Relaxed point defects in Ti2ON2 (P1)

Each is one defect in a periodic cell, named by the atoms that it adds and removes. Nearby atoms may have rearranged, and its site needn't be the most stable one. Unless it was free, the lattice is the bulk crystal's, which may come from another functional.

One Ti vacancy (N32O16Ti31), relaxed in r2SCAN:
79
Lattice="-5.418 3.8463 -6.6824 5.4135 -3.8564 -6.685 5.3871 -15.4204 -13.3718" pbc="T T T"
N 6.34 -14.789 -22.325
N 3.919 -12.574 -22.071
Ti 3.059 -10.772 -21.96
Ti 5.908 -15.767 -20.595
O 1.978 -11.713 -20.502
Ti 8.595 -17.17 -20.39
Ti 3.165 -13.375 -20.358
N 3.981 -9.991 -20.383
N 7.783 -15.269 -20.168
N 5.075 -13.98 -20.157
Ti 2.768 -10.635 -18.877
O 2.239 -8.643 -18.942
Ti 5.534 -12.848 -18.754
Ti 0.219 -8.885 -18.661
N 3.673 -12.361 -18.584
N 9.091 -16.757 -18.406
N 0.811 -10.813 -18.343
O 5.194 -14.037 -17.296
Ti 3.145 -13.819 -17.254
Ti 0.44 -6.186 -17.312
N 3.489 -10.068 -17.119
O 2.506 -6.226 -17.062
O 7.378 -15.444 -16.868
Ti 2.685 -8.223 -16.88
N 0.707 -8.104 -16.868
N 6.24 -11.379 -16.678
N 5.776 -11.114 -15.598
O 0.759 -5.069 -15.597
O 3.349 -12.699 -15.55
Ti 2.746 -10.81 -15.376
O 7.578 -12.936 -15.227
Ti 0.438 -8.962 -15.016
N 2.549 -8.83 -15.025
Ti -2.183 -4.184 -13.936
O 5.201 -13.531 -13.765
O 4.66 -7.847 -13.797
O 2.512 -5.786 -13.824
Ti 0.437 -5.635 -13.605
Ti 6.001 -9.485 -13.536
N 0.725 -7.68 -13.519
N -0.276 -3.758 -13.488
Ti 5.389 -15.359 -13.401
Ti 2.67 -7.725 -13.315
N 5.105 -10.789 -12.432
N 2.413 -3.081 -12.289
O -0.445 -1.493 -12.059
O 2.179 -9.152 -11.927
N 6.413 -8.508 -11.938
Ti 3.219 -11.021 -11.76
Ti 2.945 -4.995 -11.847
Ti 0.559 -3.236 -11.775
N 0.974 -5.247 -11.703
N 3.515 -6.949 -11.645
N -1.875 0.07 -10.453
Ti 0.059 -0.484 -10.356
Ti 2.875 -8.288 -10.217
O -0.783 -3.811 -10.227
N 4.004 -9.896 -10.149
Ti -0.056 -5.647 -10.111
N 3.424 -4.254 -10.134
N 1.23 -2.127 -10.12
Ti -2.641 1.852 -10.008
N 3.688 -7.039 -8.947
Ti -2.649 -0.906 -8.914
N 1.163 -4.829 -8.665
Ti 5.654 -6.844 -8.635
Ti 0.369 -3.071 -8.609
O -0.77 -1.307 -8.537
N 5.267 -4.94 -8.353
Ti 3.178 -5.154 -8.344
N -3.14 0.843 -8.293
N 1.241 -2.22 -7.085
N 3.426 -3.773 -6.839
N 2.455 -6.252 -6.749
O -0.485 -0.93 -5.583
Ti 0.011 -2.907 -5.514
Ti 2.956 -4.947 -5.365
N 0.799 -2.355 -3.791
Ti 0.036 -0.499 -3.541

In in place of one Ti atom (InN32O16Ti31, charge -1), relaxed in r2SCAN:
80
Lattice="-5.418 3.8463 -6.6824 5.4135 -3.8564 -6.685 -5.44 -7.7077 -0.0018" pbc="T T T"
O -3.169 -4.786 -12.268
O -0.449 -1.509 -12.069
Ti -5.197 -4.995 -11.889
N -4.582 -6.977 -11.673
N -1.911 -6.226 -10.486
N -1.871 0.072 -10.479
O -2.88 -2.382 -10.42
Ti -2.685 -4.374 -10.275
Ti 0.088 -0.454 -10.323
N -4.683 -4.262 -10.167
O -0.737 -3.889 -10.218
N 1.243 -2.13 -10.152
Ti -2.63 1.85 -10.01
N -4.474 -7.053 -8.97
O -2.056 -8.965 -8.866
O -4.631 -1.195 -8.916
Ti -2.628 -0.898 -8.94
Ti -2.441 -6.823 -8.657
N -6.88 -4.832 -8.709
N 1.259 -4.795 -8.717
Ti 0.374 -3.076 -8.653
Ti -7.713 -3.07 -8.636
O -0.757 -1.326 -8.576
Ti -4.937 -5.161 -8.361
N -2.864 -4.927 -8.386
N -0.527 -6.679 -8.267
N -3.108 0.851 -8.294
Ti -4.875 -7.966 -7.269
Ti -7.556 -0.28 -7.274
O -8.848 -3.988 -7.16
O -0.727 -3.977 -7.174
O -2.866 -1.914 -7.175
O -0.202 -9.682 -7.073
N -6.843 -2.247 -7.065
N 1.237 -2.24 -7.092
Ti -7.581 -5.66 -6.983
Ti 0.515 -5.64 -7.016
Ti -2.328 -9.49 -6.929
N -4.669 -3.781 -6.859
Ti -4.958 -1.761 -6.945
N -3.027 -7.592 -6.788
N -5.708 -6.253 -6.781
N 2.417 -6.278 -6.799
N 3.439 -3.805 -6.839
N -5.679 0.132 -6.819
Ti -2.704 -3.858 -6.708
Ti -5.405 3.803 -6.668
N -0.285 -6.962 -5.644
Ti -8.076 -2.924 -5.554
O -0.45 -0.914 -5.59
N -2.987 0.78 -5.642
Ti 0.076 -2.92 -5.548
O -3.117 -5.342 -5.414
Ti 2.905 -4.968 -5.367
Ti -5.202 -4.921 -5.359
N -7.138 -4.639 -5.232
N 0.98 -4.642 -5.239
Ti -2.449 -1.113 -5.225
Ti -2.174 -7.136 -5.067
N -4.418 -1.352 -5.065
Ti -4.87 0.572 -5.081
N -1.739 -9.08 -5.028
N -1.857 -3.075 -5.022
Ti 0.421 -6.151 -3.975
Ti -2.288 1.569 -3.96
N -4.496 -3.706 -3.861
O -5.611 -6.29 -3.842
N 0.834 -2.351 -3.806
Ti -2.598 -4.275 -3.688
Ti 0.044 -0.518 -3.592
O -3.444 -7.718 -3.501
N -1.431 -5.986 -3.467
N -1.972 -0.41 -3.493
Ti -5.358 -1.997 -3.349
N -1.691 -3.189 -2.304
In -5.338 -4.825 -2.204
Ti 0.272 -2.985 -1.973
O -3.315 -5.182 -1.857
Ti -2.215 -1.303 -1.674
N -0.127 -1.073 -1.688

In in place of one Ti atom (InN32O16Ti31, charge +1), loosely relaxed in r2SCAN:
80
Lattice="-5.418 3.8463 -6.6824 5.4135 -3.8564 -6.685 -5.44 -7.7077 -0.0018" pbc="T T T"
O -3.157 -4.772 -12.278
O -0.419 -1.486 -12.094
Ti -5.151 -4.951 -11.926
N -4.596 -6.934 -11.691
N -1.896 -6.22 -10.495
O -2.883 -2.406 -10.368
N -1.826 -0.062 -10.356
Ti -2.68 -4.393 -10.27
Ti 0.137 -0.477 -10.341
N -4.686 -4.264 -10.19
O -0.726 -3.88 -10.235
N 1.303 -2.176 -10.238
In -8.021 -5.838 -10.085
N -4.448 -7.067 -8.983
O -1.945 -8.89 -8.935
O -4.612 -1.174 -8.882
Ti -2.576 -1.071 -8.917
Ti -2.446 -6.824 -8.652
N -6.854 -4.763 -8.652
N 1.263 -4.829 -8.733
Ti 0.433 -3.075 -8.64
Ti -7.747 -3.03 -8.641
O -0.695 -1.402 -8.547
N -2.844 -4.939 -8.383
N -0.421 -6.848 -8.308
Ti -4.93 -5.153 -8.343
N -3.157 0.651 -7.668
Ti -4.852 -7.975 -7.267
Ti -7.597 -0.277 -7.262
O -0.164 -9.628 -7.206
O -8.854 -3.973 -7.163
O -0.689 -3.999 -7.169
O -2.85 -2.002 -7.166
N -6.877 -2.25 -7.093
N 1.291 -2.241 -7.095
Ti -2.251 -9.471 -6.958
Ti 0.546 -5.652 -6.978
Ti -7.533 -5.551 -6.973
Ti -4.97 -1.785 -6.945
N -2.989 -7.563 -6.839
N -5.648 -6.247 -6.761
N 2.435 -6.244 -6.786
N -4.676 -3.785 -6.828
N 3.457 -3.781 -6.839
N -5.773 0.093 -6.783
Ti -2.681 -3.891 -6.701
Ti -10.828 -3.849 -6.696
N -3.1 0.56 -6.225
N -0.275 -6.897 -5.643
O -0.419 -0.93 -5.591
Ti -8.083 -2.91 -5.535
Ti 0.09 -2.92 -5.548
O -3.146 -5.33 -5.39
Ti 2.939 -4.954 -5.371
Ti -5.174 -4.958 -5.345
Ti -2.428 -1.164 -5.258
N -1.686 -9.018 -5.165
N -7.178 -4.689 -5.197
N 1.023 -4.632 -5.231
Ti -2.177 -7.086 -5.104
N -4.417 -1.379 -5.055
Ti -4.956 0.53 -5.104
N -1.857 -3.09 -5.015
Ti 0.42 -6.123 -3.95
Ti -7.652 -6.034 -3.848
N -4.547 -3.753 -3.79
O -5.582 -6.175 -3.692
Ti -2.606 -4.28 -3.656
N 0.746 -2.391 -3.744
O -3.481 -7.599 -3.603
Ti 0.053 -0.485 -3.577
N -1.981 -0.316 -3.574
N -1.436 -5.935 -3.454
Ti -5.338 -1.993 -3.349
N -1.717 -3.167 -2.283
Ti -5.305 -4.731 -2.248
Ti 0.208 -2.972 -1.96
O -3.448 -5.137 -1.882
Ti -2.23 -1.269 -1.688
N -0.141 -1.048 -1.704

In in place of one Ti atom (InN32O16Ti31, charge +3), loosely relaxed in r2SCAN:
80
Lattice="-5.418 3.8463 -6.6824 5.4135 -3.8564 -6.685 -5.44 -7.7077 -0.0018" pbc="T T T"
O -3.177 -4.769 -12.282
O -0.46 -1.478 -12.099
Ti -5.182 -4.951 -11.942
N -4.616 -6.933 -11.696
N -1.914 -6.227 -10.494
O -2.909 -2.447 -10.437
Ti -2.757 -4.432 -10.272
N 1.272 -2.214 -10.304
Ti 0.126 -0.46 -10.341
N -1.849 -0.082 -10.341
N -4.724 -4.271 -10.192
O -0.809 -3.881 -10.212
In -8.027 -5.848 -10.094
N -4.47 -7.066 -8.977
Ti -2.563 -1.228 -9.004
O -1.974 -8.888 -8.919
O -4.583 -1.126 -8.888
N 1.241 -4.827 -8.746
N -6.868 -4.743 -8.655
Ti -7.756 -3.001 -8.651
Ti -2.471 -6.832 -8.645
Ti 0.431 -3.073 -8.578
O -0.693 -1.42 -8.554
N -2.875 -4.947 -8.38
N -0.44 -6.842 -8.323
Ti -4.954 -5.147 -8.34
N -2.912 0.524 -7.653
Ti -4.866 -7.969 -7.254
O -0.178 -9.619 -7.207
O -8.87 -3.97 -7.166
O -0.698 -3.989 -7.187
O -2.862 -2.048 -7.183
Ti -7.606 -0.281 -7.232
N -6.88 -2.231 -7.088
N 1.285 -2.237 -7.082
Ti -2.257 -9.463 -6.951
Ti 0.522 -5.655 -6.986
Ti -7.531 -5.44 -6.968
Ti -4.964 -1.741 -6.958
N 3.442 -3.768 -6.856
N -3.01 -7.558 -6.833
N -5.667 -6.23 -6.756
N 2.414 -6.234 -6.796
N -4.706 -3.767 -6.818
N -5.757 0.139 -6.82
Ti -2.71 -3.908 -6.722
N -2.672 0.392 -6.443
N -0.301 -6.893 -5.648
O -0.445 -0.933 -5.599
Ti -8.103 -2.895 -5.521
Ti 0.1 -2.925 -5.539
O -3.18 -5.334 -5.38
Ti -5.187 -4.95 -5.352
Ti 2.907 -4.939 -5.398
N -1.702 -9.015 -5.164
N -7.207 -4.691 -5.182
N 0.998 -4.635 -5.235
Ti -2.387 -1.267 -5.199
Ti -2.207 -7.085 -5.1
N -4.367 -1.216 -5.091
N -1.855 -3.125 -5.013
Ti -5.18 0.551 -4.939
Ti 0.386 -6.124 -3.973
Ti -7.646 -6.04 -3.801
N -4.563 -3.719 -3.801
N 0.744 -2.368 -3.758
O -5.583 -6.15 -3.672
Ti -2.639 -4.3 -3.672
O -3.481 -7.584 -3.588
Ti 0.068 -0.483 -3.556
N -1.966 -0.308 -3.555
N -1.448 -5.92 -3.451
Ti -5.345 -2.031 -3.329
N -1.763 -3.16 -2.305
Ti -5.313 -4.747 -2.242
Ti 0.065 -3.011 -2.018
O -3.46 -5.12 -1.886
Ti -2.26 -1.237 -1.687
N -0.148 -1.081 -1.691
Ti -5.43 -7.7 -0.025

In in place of one Ti atom (InN32O16Ti31, atomic moments summing to 0.7 μB), loosely relaxed in r2SCAN:
80
Lattice="-5.418 3.8463 -6.6824 5.4135 -3.8564 -6.685 -5.44 -7.7077 -0.0018" pbc="T T T"
O -3.164 -4.771 -12.284
O -0.403 -1.503 -12.099
Ti -5.156 -4.962 -11.933
N -4.601 -6.94 -11.696
N -1.907 -6.215 -10.496
O -2.903 -2.415 -10.42
N -1.813 -0.083 -10.429
Ti -2.686 -4.394 -10.263
Ti 0.127 -0.481 -10.336
N -4.704 -4.278 -10.193
O -0.733 -3.88 -10.217
In -8.026 -5.854 -10.107
N 1.275 -2.15 -10.139
N -4.47 -7.056 -8.983
O -1.96 -8.884 -8.937
O -4.634 -1.233 -8.893
Ti -2.609 -1.044 -8.931
Ti -2.463 -6.854 -8.665
N 1.249 -4.832 -8.72
N -6.859 -4.756 -8.631
Ti 0.396 -3.081 -8.633
Ti -7.764 -3.047 -8.635
O -0.727 -1.384 -8.541
N -2.857 -4.935 -8.381
N -0.435 -6.851 -8.314
Ti -4.943 -5.152 -8.344
N -3.09 0.743 -8.161
Ti -4.879 -7.982 -7.269
Ti -7.568 -0.277 -7.266
O -0.17 -9.639 -7.214
O -8.866 -3.985 -7.167
O -0.717 -4.008 -7.16
O -2.865 -1.94 -7.16
N -6.882 -2.237 -7.097
N 1.267 -2.239 -7.084
Ti -2.275 -9.474 -6.998
Ti 0.541 -5.658 -6.988
Ti -7.579 -5.632 -6.959
N 3.454 -3.79 -6.85
Ti -4.975 -1.778 -6.94
N -3.017 -7.563 -6.842
N -5.691 -6.256 -6.763
N 2.426 -6.264 -6.794
N -4.682 -3.781 -6.834
N -5.716 0.11 -6.804
Ti -10.836 -3.861 -6.692
Ti -2.707 -3.878 -6.697
N -0.288 -6.907 -5.653
N -2.997 0.767 -5.665
Ti -8.084 -2.912 -5.553
Ti 0.048 -2.915 -5.556
O -0.461 -0.919 -5.605
O -3.15 -5.33 -5.404
Ti 2.918 -4.974 -5.37
Ti -5.214 -4.951 -5.347
N -1.698 -9.018 -5.18
N -7.152 -4.635 -5.241
N 1.009 -4.637 -5.244
Ti -2.449 -1.132 -5.215
Ti -2.183 -7.088 -5.114
N -4.423 -1.376 -5.054
Ti -4.888 0.561 -5.076
N -1.886 -3.089 -5.005
Ti 0.407 -6.136 -3.962
Ti -2.277 1.575 -3.971
N -4.573 -3.763 -3.793
N 0.703 -2.381 -3.791
O -5.632 -6.192 -3.726
O -3.49 -7.608 -3.593
Ti -2.625 -4.294 -3.65
Ti 0.048 -0.502 -3.567
N -1.454 -5.952 -3.462
N -1.963 -0.39 -3.496
Ti -5.353 -2.001 -3.342
Ti -5.347 -4.749 -2.257
N -1.719 -3.194 -2.29
Ti 0.227 -2.983 -1.981
O -3.466 -5.144 -1.888
Ti -2.226 -1.285 -1.674
N -0.124 -1.083 -1.692

In in place of one Ti atom (InN32O16Ti31, charge +2, atomic moments summing to 0.7 μB), loosely relaxed in r2SCAN:
80
Lattice="-5.418 3.8463 -6.6824 5.4135 -3.8564 -6.685 -5.44 -7.7077 -0.0018" pbc="T T T"
O -3.125 -4.796 -12.236
O -0.43 -1.489 -12.061
Ti -5.161 -5.093 -11.887
N -4.569 -6.95 -11.663
Ti -4.935 -2.204 -10.528
N -1.836 0.085 -10.47
N -1.824 -6.249 -10.39
O -2.833 -2.359 -10.368
Ti -2.653 -4.366 -10.261
O -0.727 -3.845 -10.269
Ti 0.1 -0.455 -10.322
N -4.696 -4.182 -10.236
N 1.256 -2.112 -10.138
Ti -2.621 1.836 -10.011
N -4.446 -7.042 -8.959
O -4.636 -1.204 -8.926
Ti -2.593 -0.903 -8.928
O -2.042 -8.917 -8.842
N 1.201 -4.871 -8.759
N -6.885 -4.822 -8.723
Ti 0.37 -3.067 -8.673
Ti -2.563 -6.856 -8.62
Ti -7.695 -3.058 -8.599
O -0.737 -1.322 -8.578
Ti -4.962 -5.113 -8.366
N -2.87 -4.929 -8.38
N -3.104 0.848 -8.296
N -0.638 -6.907 -7.489
Ti -7.538 -0.268 -7.263
Ti -4.928 -7.984 -7.247
O -8.831 -3.955 -7.158
O -0.716 -3.961 -7.156
O -2.865 -1.901 -7.173
O -0.184 -9.7 -7.079
N 1.231 -2.268 -7.096
N -6.823 -2.247 -7.056
Ti -7.598 -5.654 -6.991
Ti 0.63 -5.496 -6.957
Ti -4.947 -1.762 -6.954
Ti -2.34 -9.495 -6.92
N -4.669 -3.773 -6.858
N 2.46 -6.257 -6.779
N -5.718 -6.229 -6.795
N 3.44 -3.799 -6.829
N -5.658 0.135 -6.828
N -3.122 -7.609 -6.742
Ti -2.696 -3.856 -6.704
Ti -5.393 3.816 -6.692
N -0.372 -7.075 -6.188
O -0.461 -0.908 -5.587
N -2.986 0.79 -5.638
Ti -8.015 -2.923 -5.517
Ti 0.068 -2.908 -5.526
O -3.141 -5.318 -5.401
Ti -5.213 -4.935 -5.371
Ti 2.969 -4.962 -5.344
N 0.977 -4.668 -5.176
N -7.137 -4.637 -5.222
Ti -2.422 -1.102 -5.238
N -4.415 -1.345 -5.088
Ti -4.867 0.62 -5.101
N -1.724 -9.057 -5.027
Ti -2.338 -7.18 -5
N -1.867 -3.06 -5.01
Ti -2.282 1.579 -3.955
O -5.615 -6.288 -3.842
N -4.522 -3.686 -3.767
N 0.841 -2.336 -3.805
Ti -2.577 -4.274 -3.678
N -1.413 -6.024 -3.568
Ti 0.018 -0.508 -3.59
O -3.458 -7.701 -3.521
Ti -5.267 -1.922 -3.507
N -1.982 -0.405 -3.489
N -1.676 -3.181 -2.297
In -5.332 -4.849 -2.204
Ti 0.285 -2.947 -1.962
O -3.28 -5.179 -1.867
Ti -2.207 -1.31 -1.687
N -0.128 -1.06 -1.689

One N vacancy (N31O16Ti32), relaxed in r2SCAN:
79
Lattice="-5.418 3.8463 -6.6824 5.4135 -3.8564 -6.685 5.3871 -15.4204 -13.3718" pbc="T T T"
Ti 2.765 -13.531 -23.479
N 6.381 -14.776 -22.327
N 3.853 -12.63 -22.065
Ti 3.086 -10.821 -21.992
Ti 5.968 -15.694 -20.622
O 1.963 -11.686 -20.511
N 3.948 -9.952 -20.464
Ti 8.563 -17.178 -20.325
N 7.824 -15.294 -20.176
Ti 3.249 -13.342 -20.23
N 5.122 -13.971 -20.128
Ti 2.74 -10.614 -18.927
O 2.242 -8.625 -18.944
Ti 5.639 -12.664 -18.729
N 3.686 -12.35 -18.61
Ti 0.233 -8.842 -18.559
N 9.09 -16.789 -18.427
N 0.81 -10.794 -18.364
N 6.262 -11.481 -17.156
N 3.505 -10.079 -17.164
O 5.224 -13.924 -17.085
O 2.527 -6.226 -17.094
O 7.375 -15.412 -16.915
Ti 2.758 -8.267 -16.932
N 0.722 -8.103 -16.845
O 3.461 -12.76 -15.601
Ti 5.487 -12.465 -15.617
O 0.826 -4.951 -15.559
O 7.375 -12.872 -15.251
Ti 2.954 -10.702 -15.334
N 2.556 -8.803 -15.052
N 4.989 -10.716 -14.989
Ti 0.45 -9.024 -15.046
O 5.228 -13.483 -13.854
O 2.538 -5.763 -13.852
Ti -2.183 -4.148 -13.938
O 4.702 -7.836 -13.841
Ti 5.937 -9.51 -13.669
Ti 0.451 -5.61 -13.611
N 0.731 -7.641 -13.531
N -0.316 -3.728 -13.496
Ti 2.701 -7.713 -13.384
N 2.423 -3.092 -12.412
N 5.111 -10.788 -12.314
O 2.273 -9.19 -12.076
O -0.455 -1.48 -12.054
N 6.395 -8.493 -11.916
Ti 2.975 -4.986 -11.901
Ti 3.234 -10.972 -11.765
Ti 0.532 -3.278 -11.775
N 3.541 -6.94 -11.692
N 0.987 -5.22 -11.745
Ti 5.801 -9.997 -10.648
N -1.878 0.085 -10.385
Ti 2.773 -8.165 -10.348
Ti 0.089 -0.443 -10.33
N 3.442 -4.234 -10.185
O -0.741 -3.876 -10.221
N 1.268 -2.132 -10.16
N 3.963 -9.829 -10.123
Ti 0.063 -5.857 -10.016
N 3.68 -7.038 -8.979
Ti -2.588 -1.071 -9.009
Ti 5.551 -6.878 -8.689
N 1.236 -4.821 -8.716
Ti 0.407 -3.068 -8.634
O -0.734 -1.353 -8.565
N 5.286 -4.94 -8.361
Ti 3.178 -5.127 -8.347
N 1.266 -2.232 -7.092
N 2.415 -6.245 -6.779
N 3.444 -3.78 -6.844
Ti -5.411 3.841 -6.683
O -0.427 -0.923 -5.559
Ti 0.072 -2.919 -5.546
Ti 2.906 -4.94 -5.376
Ti -2.271 1.57 -3.938
N 0.849 -2.362 -3.76
Ti 0.061 -0.512 -3.552
